Relaxed structures: I4/mmm Sm2O2Te(101) on P-3m1 La2O3(01-11)

1 cell of Sm2O2Te(101) on 1 of La2O3(01-11), with [010] along [2-1-10]; the film is strained by +4.8% and −1.7% in the plane and +1.1% along its normal. The learned potential PET-MAD placed the film on the substrate, for up to three pairs of terminations. DFT then relaxed up to 6 Å on each side of the interface, with the rest of the substrate held and the rest of the film rigid, and the same atoms of each slab alone.

The interface (14 La, 31 O, 10 Sm and 5 Te atoms), relaxed in r2SCAN+rVV10:
60
Lattice="3.9241 0 0 1.9621 6.9629 0 0 0 51.2" pbc="T T F"
O 1.96 5.966 6.589
La 3.919 4.836 7.174
O 1.967 2.831 7.599
La 3.922 1.047 7.733
O 3.924 6.905 8.379
O 3.925 4.345 9.448
La 1.961 3.181 10.07
O 3.923 1.306 10.279
La 3.925 6.434 10.661
O 1.964 5.313 11.303
O 1.962 2.653 12.397
La 3.924 1.525 13.065
O 3.924 6.634 13.326
La 1.962 4.781 13.587
O 3.924 3.653 14.254
O 3.924 0.994 15.363
La 3.924 6.83 16.031
O 1.962 4.976 16.292
La 3.924 3.122 16.553
O 1.962 1.995 17.22
O 3.924 6.298 18.329
La 1.962 5.171 18.997
O 3.924 3.317 19.258
La 1.962 1.463 19.519
O 3.924 0.336 20.186
O 1.962 4.674 21.299
La 3.924 3.537 21.944
O 1.962 1.658 22.179
La 1.962 6.801 22.479
O 3.924 5.696 23.195
O 3.924 2.835 24.142
La 1.962 1.855 24.903
O 3.924 0.134 25.451
La 3.925 4.978 25.488
O 1.963 3.903 25.834
Sm 3.925 0.051 27.782
O 3.924 5.86 27.803
Te 1.962 2.35 28.842
O 1.963 6.097 29.859
Sm 3.925 5.015 30.081
Sm 3.925 0.906 31.334
O 3.925 6.722 31.699
Te 1.968 3.514 32.611
O 3.925 0.355 33.568
Sm 3.925 6.338 33.988
Sm 3.926 1.949 35.101
O 1.964 0.969 35.519
Te 1.968 4.77 36.461
O 3.925 1.612 37.418
Sm 1.963 0.631 37.838
Sm 3.926 3.206 38.951
O 1.964 2.225 39.369
Te 1.968 6.027 40.311
O 3.926 2.854 41.158
Sm 1.964 1.754 41.522
Sm 3.926 4.558 42.685
O 1.964 3.532 42.911
Te 3.925 0.405 43.97
O 3.925 3.799 44.846
Sm 1.964 2.82 44.889

The strained slab of I4/mmm Sm2O2Te(101) alone (10 O, 10 Sm and 5 Te atoms), relaxed in r2SCAN+rVV10:
25
Lattice="3.9241 0 0 1.9621 6.9629 0 0 0 30.24" pbc="T T F"
Sm 3.924 0.02 6.482
O 3.924 5.941 6.529
Te 1.961 2.431 7.494
O 1.963 6.232 8.509
Sm 3.925 5.109 8.744
Sm 3.925 1.06 9.986
O 3.925 6.854 10.348
Te 1.968 3.659 11.264
O 3.925 0.501 12.221
Sm 3.925 6.483 12.641
Sm 3.925 2.095 13.754
O 1.963 1.114 14.172
Te 1.968 4.915 15.114
O 3.925 1.757 16.071
Sm 1.963 0.777 16.491
Sm 3.925 3.351 17.604
O 1.963 2.37 18.022
Te 1.968 6.172 18.964
O 3.925 2.999 19.811
Sm 1.963 1.899 20.175
Sm 3.926 4.704 21.338
O 1.964 3.677 21.564
Te 3.924 0.55 22.623
Sm 1.963 2.965 23.542
O 3.925 3.944 23.499
